Relaxed structures from a DFT study of Be on Al's site at the inversion domain boundary of the type IDB* on (10-10) in AlN (P63mc)

They can include metastable forms and reference structures, such as a clean host or a free molecule. Learned potentials proposed many of the starting structures, and made any amorphous part.

A guest at one site (Al167BeN168, charge -1), relaxed in r2SCAN:
336
Lattice="9.3213 0 0 0 9.9579 0 0 0 37.7299" pbc="T T T"
N 0 3.031 0.87
N 3.107 3.031 0.87
N 6.214 3.03 0.876
Al 0 4.931 0.884
Al 3.106 4.931 0.884
Al 6.214 4.93 0.887
N -0.001 8.01 0.869
N 3.107 8.011 0.869
N 6.214 8.01 0.87
Al 0 9.911 0.882
Al 3.107 9.911 0.882
Al 6.214 9.911 0.882
N 1.553 0.541 1.763
N 4.661 0.542 1.765
N 7.767 0.542 1.765
Al 1.553 2.442 1.784
Al 4.657 2.443 1.788
Al 7.771 2.443 1.788
N 1.553 5.522 1.767
N 4.66 5.52 1.77
N 7.768 5.52 1.77
Al 1.553 7.421 1.779
Al 4.66 7.42 1.779
Al 7.768 7.42 1.779
N 1.553 3.035 3.557
N 4.654 3.031 3.572
N 7.774 3.031 3.572
Al 1.553 4.932 3.579
Al 4.655 4.93 3.582
Al 7.773 4.929 3.582
N 1.553 8.011 3.56
N 4.66 8.012 3.56
N 7.768 8.012 3.56
Al 1.553 9.916 3.574
Al 4.657 9.916 3.574
Al 7.771 9.916 3.574
N 0 0.546 4.447
N 3.107 0.546 4.447
N 6.214 0.544 4.454
Al 0.02 2.446 4.501
Al 3.086 2.446 4.501
Al 6.214 2.444 4.469
N 0.002 5.521 4.466
N 3.105 5.521 4.466
N 6.214 5.524 4.458
Al 0.001 7.419 4.468
Al 3.106 7.419 4.468
Al 6.214 7.42 4.459
N 3.11 8.041 6.244
N 6.214 8.022 6.246
N 9.318 8.041 6.244
N 0.052 3.014 6.28
N 3.054 3.014 6.28
N 6.214 3.04 6.257
Al 0.027 4.885 6.281
Al 3.08 4.885 6.281
Al 6.214 4.926 6.266
Al 0.017 9.945 6.267
Al 3.09 9.945 6.267
Al 6.214 9.916 6.264
N 4.664 0.538 7.12
N 7.764 0.538 7.12
N 1.553 0.562 7.103
Be 1.553 2.408 7.103
Al 4.624 2.463 7.11
Al 7.804 2.463 7.11
N 4.653 5.515 7.117
N 7.775 5.515 7.117
N 1.553 5.557 7.112
Al 4.653 7.438 7.107
Al 7.775 7.438 7.107
Al 1.553 7.46 7.112
Al 1.553 0.707 8.941
N 1.553 2.586 8.935
Al 4.658 0.648 8.99
Al 7.77 0.648 8.99
N 4.663 2.563 8.996
N 7.764 2.563 8.996
Al 1.553 5.611 8.979
Al 4.657 5.619 8.991
Al 7.77 5.619 8.991
N 1.553 7.537 8.998
N 4.659 7.541 8.992
N 7.769 7.541 8.992
Al 0.023 3.142 9.81
Al 3.084 3.142 9.81
Al 6.214 3.147 9.842
Al 0.007 8.138 9.84
Al 3.1 8.138 9.84
Al 6.214 8.127 9.843
N 0.008 0.067 9.855
N 3.099 0.067 9.855
N 6.214 0.057 9.866
N 3.108 5.039 9.864
N 6.214 5.039 9.866
N 9.32 5.039 9.864
Al 0.004 0.666 11.637
Al 3.102 0.666 11.637
Al 6.214 0.662 11.648
N 0.002 2.562 11.646
N 3.105 2.562 11.646
Al 0 5.639 11.644
Al 3.106 5.639 11.644
N 6.214 2.558 11.657
Al 6.214 5.639 11.65
N 0 7.539 11.654
N 3.107 7.539 11.654
N 6.214 7.537 11.657
N 4.658 0.071 12.549
N 7.77 0.071 12.549
Al 1.553 3.147 12.529
Al 4.656 3.147 12.531
Al 7.772 3.147 12.531
Al 1.553 8.128 12.536
Al 4.659 8.128 12.537
Al 7.769 8.128 12.537
N 1.553 0.07 12.55
N 4.66 5.049 12.552
N 7.768 5.049 12.552
N 1.553 5.05 12.551
Al 1.553 0.661 14.331
Al 4.659 0.661 14.332
Al 7.769 0.661 14.332
N 1.553 2.561 14.343
N 4.659 2.561 14.343
N 7.769 2.561 14.343
Al 1.553 5.639 14.333
Al 4.66 5.639 14.334
Al 7.768 5.639 14.334
N 1.553 7.539 14.346
N 4.66 7.539 14.346
N 7.768 7.539 14.346
N 0 0.071 15.242
N 3.106 0.071 15.242
N 6.214 0.072 15.241
Al 0 3.15 15.229
Al 3.106 3.15 15.229
Al 6.214 3.149 15.228
N 6.214 5.05 15.242
N 0 5.05 15.243
N 3.107 5.05 15.243
Al 0 8.129 15.231
Al 3.107 8.129 15.231
Al 6.214 8.129 15.231
Al 0 0.66 17.027
Al 3.107 0.66 17.027
Al 6.214 0.66 17.026
N 0 2.561 17.035
N 3.107 2.561 17.035
N 6.214 2.561 17.035
Al 0 5.639 17.027
Al 3.107 5.639 17.027
Al 6.214 5.639 17.027
N 0 7.539 17.037
N 3.107 7.539 17.037
N 6.214 7.539 17.036
N 1.553 0.071 17.934
N 4.661 0.071 17.934
N 7.767 0.071 17.934
Al 1.553 3.149 17.925
Al 4.66 3.149 17.924
Al 7.767 3.149 17.924
N 1.553 5.05 17.934
N 4.66 5.05 17.934
N 7.767 5.05 17.934
Al 1.553 8.128 17.925
Al 4.66 8.128 17.925
Al 7.767 8.128 17.925
Al 1.553 0.659 19.722
Al 4.66 0.659 19.721
Al 7.767 0.659 19.721
N 1.553 2.559 19.727
N 4.66 2.559 19.727
N 7.767 2.559 19.727
Al 1.553 5.638 19.722
Al 4.66 5.638 19.722
Al 7.767 5.638 19.722
N 1.553 7.538 19.728
N 4.66 7.538 19.728
N 7.767 7.538 19.728
N 0 0.069 20.626
N 3.107 0.069 20.626
N 6.214 0.069 20.626
Al 0 3.148 20.619
Al 3.107 3.148 20.619
Al 6.214 3.148 20.619
N 0 5.048 20.626
N 3.107 5.048 20.626
N 6.214 5.048 20.626
Al 0 8.127 20.619
Al 3.107 8.127 20.619
Al 6.214 8.127 20.619
Al 0 0.655 22.418
Al 3.107 0.655 22.418
Al 6.214 0.655 22.418
N 0 2.557 22.419
N 3.107 2.557 22.419
N 6.214 2.557 22.419
Al 0 5.634 22.418
Al 3.107 5.634 22.418
Al 6.214 5.634 22.418
N 0 7.536 22.419
N 3.107 7.536 22.419
N 6.214 7.536 22.419
N 1.553 0.066 23.317
N 4.66 0.066 23.318
N 7.768 0.066 23.318
Al 1.553 3.148 23.309
Al 4.66 3.148 23.309
Al 7.768 3.148 23.309
N 1.553 5.045 23.318
N 4.66 5.045 23.318
N 7.768 5.045 23.318
Al 1.553 8.127 23.309
Al 4.66 8.127 23.309
Al 7.768 8.127 23.309
Al 1.553 0.655 25.118
Al 4.66 0.655 25.118
Al 7.768 0.655 25.118
N 1.553 2.546 25.107
N 4.66 2.546 25.107
N 7.768 2.546 25.107
Al 1.553 5.634 25.118
Al 4.66 5.634 25.118
Al 7.768 5.634 25.118
N 1.553 7.525 25.107
N 4.66 7.525 25.107
N 7.768 7.525 25.107
N 0 0.072 25.984
N 3.107 0.072 25.984
N 6.214 0.072 25.984
Al 0 3.13 25.977
Al 3.107 3.13 25.977
Al 6.214 3.13 25.977
N 0 5.051 25.984
N 3.107 5.051 25.984
N 6.214 5.051 25.984
Al 0 8.109 25.977
Al 3.107 8.109 25.977
Al 6.214 8.109 25.977
N 0 3.027 27.858
N 3.107 3.027 27.858
N 6.214 3.027 27.858
Al 0 4.948 27.867
Al 3.107 4.948 27.867
Al 6.214 4.948 27.867
N 0 8.006 27.857
N 3.107 8.006 27.857
N 6.214 8.006 27.857
Al 0 9.927 27.866
Al 3.107 9.927 27.866
Al 6.214 9.927 27.866
N 1.553 0.553 28.734
N 4.66 0.553 28.734
N 7.768 0.553 28.734
Al 1.553 2.444 28.726
Al 4.66 2.444 28.726
Al 7.768 2.444 28.726
N 1.553 5.532 28.735
N 4.66 5.532 28.735
N 7.768 5.532 28.735
Al 1.553 7.423 28.726
Al 4.66 7.423 28.726
Al 7.768 7.423 28.726
N 1.553 3.033 30.524
N 4.66 3.033 30.524
N 7.768 3.033 30.524
Al 1.553 4.931 30.536
Al 4.66 4.931 30.535
Al 7.768 4.931 30.535
N 1.553 8.012 30.524
N 4.66 8.012 30.524
N 7.768 8.012 30.524
Al 1.553 9.91 30.535
Al 4.66 9.91 30.535
Al 7.768 9.91 30.535
N 0 0.544 31.423
N 3.107 0.544 31.423
N 6.214 0.544 31.423
Al 0 2.445 31.427
Al 3.107 2.445 31.427
Al 6.214 2.445 31.426
N 0 5.522 31.423
N 3.107 5.522 31.423
N 6.214 5.522 31.423
Al 0 7.424 31.426
Al 3.107 7.424 31.426
Al 6.214 7.424 31.426
N 0 3.032 33.217
N 3.107 3.032 33.217
N 6.214 3.032 33.216
Al 0 4.932 33.226
Al 3.107 4.932 33.226
Al 6.214 4.932 33.225
N 0 8.011 33.216
N 3.107 8.011 33.216
N 6.214 8.011 33.216
Al 0 9.911 33.225
Al 3.107 9.911 33.225
Al 6.214 9.911 33.225
N 1.553 0.542 34.114
N 4.661 0.542 34.114
N 7.767 0.542 34.114
Al 1.553 2.442 34.123
Al 4.661 2.442 34.123
Al 7.767 2.442 34.123
N 1.553 5.521 34.115
N 4.661 5.521 34.115
N 7.767 5.521 34.115
Al 1.553 7.421 34.122
Al 4.661 7.421 34.122
Al 7.767 7.421 34.122
N 1.553 3.031 35.908
N 4.661 3.031 35.909
N 7.767 3.031 35.909
Al 1.553 4.931 35.919
Al 4.661 4.931 35.92
Al 7.767 4.931 35.92
N 1.553 8.01 35.907
N 4.661 8.01 35.908
N 7.767 8.01 35.908
Al 1.553 9.91 35.918
Al 4.661 9.91 35.918
Al 7.767 9.91 35.918
N 0 0.541 36.804
N 3.107 0.541 36.804
N 6.214 0.542 36.805
Al -0.001 2.442 36.818
Al 3.107 2.442 36.818
Al 6.214 2.442 36.821
N 0 5.52 36.806
N 3.107 5.52 36.806
N 6.214 5.52 36.808
Al 0 7.42 36.816
Al 3.107 7.42 36.816
Al 6.214 7.42 36.817

A guest at one site (Al167BeN168, charge -1), relaxed in r2SCAN:
336
Lattice="9.3213 0 0 0 9.9579 0 0 0 37.7299" pbc="T T T"
N 0 3.041 0.869
N 3.105 3.04 0.87
N 6.215 3.04 0.87
Al 0 4.941 0.882
Al 3.105 4.94 0.882
Al 6.216 4.94 0.882
N 0 8.02 0.868
N 3.106 8.019 0.868
N 6.214 8.019 0.868
Al 0 9.921 0.891
Al 3.103 9.92 0.889
Al 6.218 9.92 0.889
N 1.552 0.551 1.774
N 4.66 0.551 1.765
N 7.768 0.551 1.774
Al 1.551 2.448 1.783
Al 4.66 2.45 1.776
Al 7.77 2.448 1.783
N 1.553 5.532 1.764
N 4.66 5.531 1.763
N 7.768 5.532 1.764
Al 1.552 7.434 1.782
Al 4.66 7.431 1.776
Al 7.769 7.434 1.782
N 1.548 3.045 3.563
N 4.66 3.045 3.558
N 7.772 3.046 3.563
Al 1.545 4.947 3.574
Al 4.66 4.944 3.571
Al 7.776 4.947 3.574
N 1.557 8.023 3.558
N 4.66 8.02 3.558
N 7.764 8.023 3.558
Al 1.53 9.927 3.605
Al 4.66 9.922 3.575
Al 7.791 9.927 3.605
N 0 0.537 4.498
N 3.109 0.556 4.451
N 6.211 0.556 4.451
Al 0 2.41 4.476
Al 3.103 2.449 4.455
Al 6.218 2.449 4.455
N 3.107 5.532 4.454
N 6.214 5.532 4.454
N 0 5.554 4.453
Al 3.103 7.432 4.458
Al 6.217 7.432 4.458
Al 0 7.47 4.485
N 3.099 3.047 6.247
N 6.221 3.047 6.247
N 0 3.074 6.242
N 3.111 8.03 6.245
N 6.21 8.03 6.245
N 0 8.084 6.245
Al 3.097 4.94 6.26
Al 6.224 4.94 6.26
Al 0 4.955 6.255
Be -0.001 9.887 6.259
Al 3.072 9.922 6.258
Al 6.248 9.922 6.258
N 1.504 0.51 7.091
N 4.66 0.538 7.108
N 7.816 0.51 7.091
Al 1.529 2.409 7.086
Al 7.791 2.409 7.086
Al 4.66 2.455 7.101
N 4.66 5.519 7.115
N 1.552 5.551 7.111
N 7.768 5.551 7.111
Al 4.66 7.446 7.106
Al 1.528 7.496 7.101
Al 7.792 7.496 7.101
Al 1.538 0.614 8.951
Al 4.66 0.636 8.98
Al 7.782 0.614 8.951
N 1.551 2.545 8.981
N 7.77 2.546 8.981
N 4.66 2.558 8.989
Al 1.552 5.628 8.977
Al 4.66 5.614 8.987
Al 7.768 5.628 8.977
N 1.553 7.544 9
N 4.66 7.533 8.996
N 7.768 7.544 9
Al 0 3.135 9.83
Al 3.098 3.135 9.832
Al 6.222 3.135 9.832
Al 0 8.126 9.849
Al 3.107 8.124 9.845
Al 6.214 8.124 9.845
N 0 0.049 9.873
N 3.104 0.052 9.858
N 6.216 0.053 9.858
N 0 5.031 9.858
N 3.103 5.029 9.86
N 6.217 5.029 9.86
Al 0 0.655 11.644
Al 3.104 0.653 11.64
Al 6.217 0.653 11.64
Al 0 5.629 11.644
Al 3.106 5.63 11.645
Al 6.215 5.63 11.645
N 0 2.553 11.653
N 3.106 2.551 11.652
N 6.215 2.551 11.652
N 0 7.526 11.661
N 3.107 7.528 11.658
N 6.213 7.528 11.658
N 4.66 0.063 12.548
Al 1.553 3.138 12.535
Al 4.66 3.138 12.533
Al 7.768 3.138 12.535
N 4.66 5.04 12.55
Al 1.553 8.118 12.54
Al 4.66 8.119 12.539
Al 7.768 8.118 12.54
N 1.553 0.062 12.553
N 7.767 0.062 12.553
N 1.553 5.04 12.551
N 7.767 5.04 12.551
Al 1.553 0.653 14.335
Al 4.66 0.653 14.332
Al 7.767 0.653 14.335
N 1.553 2.553 14.345
N 4.66 2.553 14.344
N 7.767 2.553 14.345
Al 1.553 5.631 14.335
Al 4.66 5.631 14.334
Al 7.767 5.631 14.335
N 1.553 7.531 14.348
N 4.66 7.531 14.347
N 7.767 7.531 14.348
N 0 0.064 15.243
N 3.107 0.064 15.243
N 6.213 0.064 15.243
Al 0 3.142 15.232
Al 3.107 3.142 15.231
Al 6.214 3.142 15.231
N 0 5.042 15.243
N 3.107 5.042 15.243
N 6.214 5.042 15.243
Al 0 8.121 15.233
Al 3.107 8.121 15.233
Al 6.214 8.121 15.233
Al 0 0.654 17.029
Al 3.107 0.654 17.028
Al 6.213 0.654 17.028
N 0 2.554 17.037
N 3.107 2.554 17.036
N 6.214 2.554 17.036
Al 0 5.632 17.029
Al 3.107 5.632 17.028
Al 6.214 5.632 17.028
N 0 7.533 17.038
N 3.107 7.533 17.038
N 6.214 7.533 17.038
N 1.553 0.065 17.935
N 4.66 0.065 17.935
N 7.767 0.065 17.935
Al 1.553 3.143 17.926
Al 4.66 3.143 17.926
Al 7.767 3.143 17.926
N 1.553 5.043 17.935
N 4.66 5.043 17.935
N 7.767 5.043 17.935
Al 1.553 8.122 17.927
Al 4.66 8.122 17.927
Al 7.767 8.122 17.927
Al 1.553 0.654 19.723
Al 4.66 0.654 19.723
Al 7.767 0.654 19.723
N 1.553 2.554 19.728
N 4.66 2.554 19.728
N 7.767 2.554 19.728
Al 1.553 5.632 19.723
Al 4.66 5.632 19.723
Al 7.767 5.632 19.723
N 1.553 7.533 19.729
N 4.66 7.533 19.729
N 7.767 7.533 19.729
N 0 0.064 20.626
N 3.107 0.064 20.626
N 6.214 0.064 20.626
Al 0 3.143 20.62
Al 3.107 3.143 20.62
Al 6.214 3.143 20.62
N 0 5.043 20.626
N 3.107 5.043 20.626
N 6.214 5.043 20.626
Al 0 8.122 20.621
Al 3.107 8.122 20.621
Al 6.214 8.122 20.621
Al 0 0.651 22.419
Al 3.107 0.651 22.419
Al 6.214 0.651 22.419
N 0 2.553 22.42
N 3.107 2.553 22.42
N 6.214 2.553 22.42
Al 0 5.63 22.419
Al 3.107 5.63 22.419
Al 6.214 5.63 22.419
N 0 7.532 22.42
N 3.107 7.532 22.42
N 6.214 7.532 22.42
N 1.553 0.063 23.318
N 4.66 0.063 23.318
N 7.767 0.063 23.318
Al 1.553 3.144 23.31
Al 4.66 3.144 23.31
Al 7.767 3.144 23.31
N 1.553 5.042 23.318
N 4.66 5.042 23.318
N 7.767 5.042 23.318
Al 1.553 8.123 23.31
Al 4.66 8.123 23.31
Al 7.767 8.123 23.31
Al 1.553 0.653 25.119
Al 4.66 0.653 25.119
Al 7.767 0.653 25.119
N 1.553 2.544 25.108
N 4.66 2.544 25.108
N 7.767 2.544 25.108
Al 1.553 5.632 25.119
Al 4.66 5.632 25.119
Al 7.767 5.632 25.119
N 1.553 7.523 25.108
N 4.66 7.523 25.108
N 7.767 7.523 25.108
N 0 0.07 25.984
N 3.107 0.07 25.984
N 6.214 0.07 25.984
Al 0 3.128 25.979
Al 3.107 3.128 25.979
Al 6.214 3.128 25.979
N 0 5.049 25.984
N 3.107 5.049 25.984
N 6.214 5.049 25.984
Al 0 8.107 25.979
Al 3.107 8.107 25.979
Al 6.214 8.107 25.979
N 0 3.027 27.858
N 3.107 3.027 27.858
N 6.214 3.027 27.858
Al 0 4.948 27.867
Al 3.107 4.948 27.867
Al 6.214 4.948 27.867
N 0 8.006 27.858
N 3.107 8.006 27.858
N 6.214 8.006 27.858
Al 0 9.927 27.868
Al 3.107 9.927 27.868
Al 6.214 9.927 27.868
N 1.553 0.554 28.734
N 4.66 0.554 28.734
N 7.767 0.554 28.734
Al 1.553 2.445 28.728
Al 4.66 2.445 28.728
Al 7.767 2.445 28.728
N 1.553 5.533 28.734
N 4.66 5.533 28.734
N 7.767 5.533 28.734
Al 1.553 7.424 28.727
Al 4.66 7.424 28.727
Al 7.767 7.423 28.727
N 1.553 3.036 30.524
N 4.66 3.036 30.524
N 7.767 3.036 30.524
Al 1.553 4.933 30.536
Al 4.66 4.933 30.536
Al 7.767 4.933 30.536
N 1.553 8.015 30.524
N 4.66 8.015 30.524
N 7.767 8.015 30.524
Al 1.553 9.912 30.537
Al 4.66 9.912 30.537
Al 7.767 9.912 30.537
N 0 0.546 31.423
N 3.107 0.546 31.423
N 6.214 0.546 31.423
Al 0 2.448 31.427
Al 3.107 2.448 31.428
Al 6.214 2.448 31.428
N 0 5.525 31.422
N 3.107 5.525 31.422
N 6.214 5.525 31.422
Al 0 7.427 31.427
Al 3.107 7.427 31.427
Al 6.214 7.427 31.427
N 0 3.036 33.216
N 3.107 3.036 33.216
N 6.214 3.036 33.216
Al 0 4.936 33.226
Al 3.107 4.936 33.226
Al 6.214 4.936 33.226
N 0 8.015 33.216
N 3.107 8.015 33.216
N 6.214 8.015 33.216
Al 0 9.915 33.227
Al 3.107 9.915 33.227
Al 6.214 9.915 33.227
N 1.553 0.547 34.115
N 4.66 0.547 34.115
N 7.768 0.547 34.115
Al 1.553 2.447 34.123
Al 4.66 2.447 34.124
Al 7.768 2.447 34.123
N 1.553 5.526 34.113
N 4.66 5.526 34.114
N 7.767 5.526 34.113
Al 1.553 7.427 34.123
Al 4.66 7.427 34.123
Al 7.768 7.427 34.123
N 1.553 3.038 35.907
N 4.66 3.037 35.908
N 7.768 3.038 35.907
Al 1.553 4.938 35.919
Al 4.66 4.937 35.919
Al 7.768 4.938 35.919
N 1.553 8.017 35.907
N 4.66 8.017 35.907
N 7.768 8.017 35.907
Al 1.553 9.917 35.921
Al 4.66 9.917 35.922
Al 7.768 9.917 35.921
N 0 0.549 36.808
N 3.106 0.549 36.807
N 6.215 0.549 36.807
Al 0 2.448 36.818
Al 3.106 2.448 36.818
Al 6.215 2.448 36.818
N 0 5.528 36.804
N 3.107 5.528 36.804
N 6.214 5.528 36.804
Al 0 7.429 36.818
Al 3.106 7.428 36.817
Al 6.214 7.429 36.817

A guest at one site (Al167BeN168, charge -1), relaxed in r2SCAN:
336
Lattice="9.3213 0 0 0 9.9579 0 0 0 37.7299" pbc="T T T"
N -0.001 3.045 0.865
N 3.1 3.039 0.878
N 6.219 3.039 0.878
Al -0.001 4.94 0.885
Al 3.101 4.937 0.888
Al 6.218 4.937 0.888
N -0.001 8.021 0.868
N 3.106 8.021 0.869
N 6.214 8.021 0.869
Al -0.001 9.923 0.882
Al 3.102 9.924 0.883
Al 6.217 9.924 0.883
N 1.552 0.555 1.759
N 4.66 0.553 1.764
N 7.768 0.555 1.759
Al 1.534 2.457 1.811
Al 4.66 2.454 1.781
Al 7.786 2.457 1.811
N 1.551 5.532 1.772
N 4.66 5.532 1.765
N 7.769 5.532 1.772
Al 1.551 7.433 1.781
Al 4.66 7.431 1.772
Al 7.768 7.433 1.781
Al 1.529 0.006 3.576
Al 7.791 0.006 3.576
N 1.509 3.021 3.586
N 4.66 3.039 3.568
N 7.811 3.021 3.586
Al 1.53 4.9 3.578
Al 4.66 4.937 3.568
Al 7.79 4.9 3.578
N 1.553 8.043 3.558
N 4.66 8.022 3.558
N 7.766 8.043 3.558
Al 4.66 9.928 3.567
Be -0.001 2.421 4.443
Al 3.071 2.455 4.445
Al 6.248 2.455 4.445
Al -0.001 7.444 4.446
Al 3.098 7.429 4.442
Al 6.221 7.429 4.442
N -0.001 0.601 4.452
N 3.109 0.554 4.455
N 6.21 0.554 4.455
N 3.1 5.531 4.451
N 6.219 5.531 4.451
N -0.001 5.559 4.453
N 3.108 3.049 6.249
N 6.211 3.049 6.249
N 9.32 3.028 6.194
Al -0.001 4.897 6.222
Al 3.102 4.934 6.247
Al 6.218 4.934 6.246
N -0.001 8.047 6.243
N 3.106 8.026 6.244
N 6.213 8.026 6.244
Al 3.104 9.918 6.245
Al 6.216 9.918 6.245
Al 9.32 9.954 6.216
N 1.556 0.537 7.116
N 4.66 0.536 7.118
N 7.764 0.537 7.116
Al 1.528 2.46 7.065
Al 4.66 2.459 7.097
Al 7.791 2.46 7.065
N 1.547 5.522 7.11
N 4.66 5.521 7.115
N 7.773 5.522 7.11
Al 1.544 7.443 7.096
Al 4.66 7.44 7.1
Al 7.775 7.443 7.096
Al 1.552 0.646 8.978
Al 4.66 0.639 8.986
Al 7.767 0.646 8.978
N 1.551 2.561 8.98
N 4.66 2.557 8.992
N 7.768 2.561 8.98
Al 1.55 5.615 8.977
Al 4.66 5.617 8.984
Al 7.769 5.615 8.977
N 1.552 7.536 8.991
N 4.66 7.538 8.992
N 7.767 7.536 8.991
Al 3.102 3.142 9.835
Al 6.217 3.142 9.835
Al 9.32 3.142 9.833
Al 3.104 8.123 9.841
Al 6.215 8.123 9.841
Al 9.32 8.124 9.84
N 3.105 0.055 9.865
N 6.215 0.055 9.865
N 9.32 0.056 9.863
N 3.105 5.033 9.863
N 6.214 5.033 9.863
N 9.32 5.033 9.864
Al 3.105 0.656 11.648
Al 6.214 0.656 11.648
Al 9.32 0.656 11.646
Al 3.105 5.633 11.647
Al 6.214 5.633 11.647
Al 9.32 5.634 11.647
N 3.105 2.553 11.653
N 6.214 2.553 11.653
N 9.32 2.553 11.653
N 3.106 7.531 11.656
N 6.213 7.531 11.656
N 9.32 7.532 11.655
Al 1.552 3.141 12.537
Al 4.66 3.141 12.536
Al 7.768 3.141 12.537
Al 1.552 8.12 12.54
Al 4.66 8.12 12.539
Al 7.767 8.12 12.54
N 1.552 0.064 12.553
N 4.66 0.064 12.552
N 7.767 0.064 12.553
N 1.552 5.043 12.552
N 4.66 5.043 12.551
N 7.767 5.043 12.552
Al 1.552 0.655 14.337
Al 4.66 0.655 14.337
Al 7.767 0.655 14.337
N 1.552 2.555 14.345
N 4.66 2.555 14.345
N 7.767 2.555 14.345
Al 1.553 5.633 14.337
Al 4.66 5.633 14.337
Al 7.767 5.633 14.337
N 1.553 7.533 14.347
N 4.66 7.533 14.346
N 7.767 7.533 14.347
N 3.106 0.065 15.244
N 6.213 0.065 15.244
N 9.32 0.065 15.244
Al 3.106 3.144 15.234
Al 6.213 3.144 15.234
Al 9.32 3.144 15.234
N 3.106 5.044 15.243
N 6.213 5.044 15.243
N 9.32 5.044 15.244
Al 3.106 8.123 15.235
Al 6.213 8.123 15.235
Al 9.32 8.123 15.235
Al -0.001 0.655 17.031
Al 3.106 0.655 17.031
Al 6.213 0.655 17.031
N 3.106 2.555 17.037
N 6.213 2.555 17.037
N 9.32 2.555 17.037
Al -0.001 5.634 17.031
Al 3.106 5.634 17.031
Al 6.213 5.634 17.031
N 3.106 7.534 17.037
N 6.213 7.534 17.037
N 9.32 7.534 17.038
N 1.553 0.066 17.935
N 4.66 0.066 17.935
N 7.767 0.066 17.935
Al 1.553 3.144 17.929
Al 4.66 3.144 17.929
Al 7.767 3.144 17.929
N 1.553 5.045 17.935
N 4.66 5.045 17.935
N 7.767 5.045 17.935
Al 1.553 8.123 17.929
Al 4.66 8.123 17.929
Al 7.767 8.123 17.929
Al 1.553 0.654 19.726
Al 4.66 0.654 19.725
Al 7.767 0.654 19.726
N 1.553 2.555 19.729
N 4.66 2.555 19.728
N 7.767 2.555 19.729
Al 1.553 5.633 19.725
Al 4.66 5.633 19.725
Al 7.767 5.633 19.725
N 1.553 7.534 19.729
N 4.66 7.534 19.729
N 7.767 7.534 19.729
N -0.001 0.065 20.627
N 3.106 0.065 20.627
N 6.213 0.065 20.627
Al -0.001 3.144 20.623
Al 3.106 3.144 20.623
Al 6.213 3.144 20.623
N -0.001 5.044 20.627
N 3.106 5.044 20.627
N 6.213 5.044 20.627
Al -0.001 8.122 20.623
Al 3.106 8.122 20.623
Al 6.213 8.123 20.623
Al -0.001 0.651 22.421
Al 3.106 0.651 22.421
Al 6.213 0.651 22.421
N -0.001 2.553 22.42
N 3.106 2.553 22.42
N 6.213 2.553 22.42
Al -0.001 5.63 22.421
Al 3.106 5.63 22.421
Al 6.213 5.63 22.421
N -0.001 7.532 22.42
N 3.106 7.532 22.42
N 6.213 7.532 22.42
N 1.553 0.063 23.318
N 4.66 0.063 23.318
N 7.767 0.063 23.318
Al 1.553 3.144 23.313
Al 4.66 3.144 23.313
Al 7.767 3.144 23.313
N 1.553 5.042 23.318
N 4.66 5.042 23.318
N 7.767 5.042 23.318
Al 1.553 8.123 23.313
Al 4.66 8.123 23.313
Al 7.767 8.123 23.313
Al 1.553 0.652 25.121
Al 4.66 0.652 25.121
Al 7.767 0.652 25.121
N 1.553 2.543 25.108
N 4.66 2.543 25.108
N 7.767 2.543 25.108
Al 1.553 5.631 25.121
Al 4.66 5.631 25.121
Al 7.767 5.631 25.121
N 1.553 7.522 25.108
N 4.66 7.522 25.108
N 7.767 7.522 25.108
N -0.001 0.069 25.985
N 3.106 0.069 25.985
N 6.213 0.069 25.985
Al -0.001 3.127 25.981
Al 3.106 3.127 25.981
Al 6.213 3.127 25.981
N -0.001 5.048 25.985
N 3.106 5.048 25.985
N 6.213 5.048 25.985
Al -0.001 8.106 25.981
Al 3.106 8.106 25.981
Al 6.213 8.106 25.981
N -0.001 3.026 27.859
N 3.106 3.026 27.858
N 6.213 3.026 27.858
Al -0.001 4.947 27.87
Al 3.106 4.947 27.87
Al 6.213 4.947 27.87
N -0.001 8.005 27.858
N 3.106 8.005 27.858
N 6.213 8.005 27.858
Al -0.001 9.926 27.87
Al 3.106 9.926 27.869
Al 6.213 9.926 27.869
N 1.553 0.553 28.734
N 4.66 0.553 28.734
N 7.767 0.553 28.734
Al 1.553 2.444 28.73
Al 4.66 2.443 28.73
Al 7.767 2.443 28.73
N 1.553 5.532 28.735
N 4.66 5.532 28.735
N 7.767 5.532 28.735
Al 1.553 7.422 28.73
Al 4.66 7.422 28.73
Al 7.767 7.422 28.73
N 1.553 3.035 30.525
N 4.66 3.035 30.525
N 7.767 3.035 30.525
Al 1.553 4.933 30.539
Al 4.66 4.933 30.539
Al 7.767 4.933 30.539
N 1.553 8.014 30.524
N 4.66 8.014 30.524
N 7.767 8.014 30.524
Al 1.553 9.912 30.538
Al 4.66 9.912 30.538
Al 7.767 9.912 30.538
N -0.001 0.546 31.422
N 3.106 0.546 31.422
N 6.213 0.546 31.422
Al -0.001 2.448 31.43
Al 3.107 2.448 31.43
Al 6.213 2.448 31.43
N -0.001 5.525 31.423
N 3.106 5.525 31.423
N 6.213 5.525 31.423
Al -0.001 7.426 31.429
Al 3.106 7.426 31.429
Al 6.213 7.426 31.429
N -0.001 3.036 33.216
N 3.107 3.036 33.217
N 6.213 3.036 33.217
Al -0.001 4.936 33.228
Al 3.107 4.936 33.229
Al 6.213 4.936 33.229
N -0.001 8.015 33.216
N 3.107 8.015 33.216
N 6.213 8.015 33.216
Al -0.001 9.915 33.228
Al 3.107 9.915 33.228
Al 6.213 9.915 33.228
N 1.553 0.547 34.113
N 4.66 0.547 34.114
N 7.767 0.547 34.113
Al 1.553 2.448 34.126
Al 4.66 2.448 34.129
Al 7.767 2.448 34.126
N 1.553 5.526 34.114
N 4.66 5.526 34.116
N 7.767 5.526 34.114
Al 1.553 7.427 34.125
Al 4.66 7.426 34.125
Al 7.767 7.427 34.125
N 1.553 3.038 35.908
N 4.66 3.037 35.913
N 7.767 3.038 35.908
Al 1.552 4.938 35.922
Al 4.66 4.937 35.924
Al 7.767 4.938 35.922
N 1.553 8.018 35.907
N 4.66 8.017 35.908
N 7.767 8.018 35.907
Al 1.553 9.918 35.92
Al 4.66 9.918 35.921
Al 7.767 9.918 35.92
N -0.001 0.549 36.801
N 3.106 0.55 36.804
N 6.213 0.55 36.804
Al -0.001 2.45 36.822
Al 3.103 2.451 36.826
Al 6.216 2.451 36.826
N -0.001 5.53 36.804
N 3.106 5.528 36.807
N 6.214 5.528 36.807
Al -0.001 7.429 36.818
Al 3.106 7.428 36.818
Al 6.214 7.428 36.818
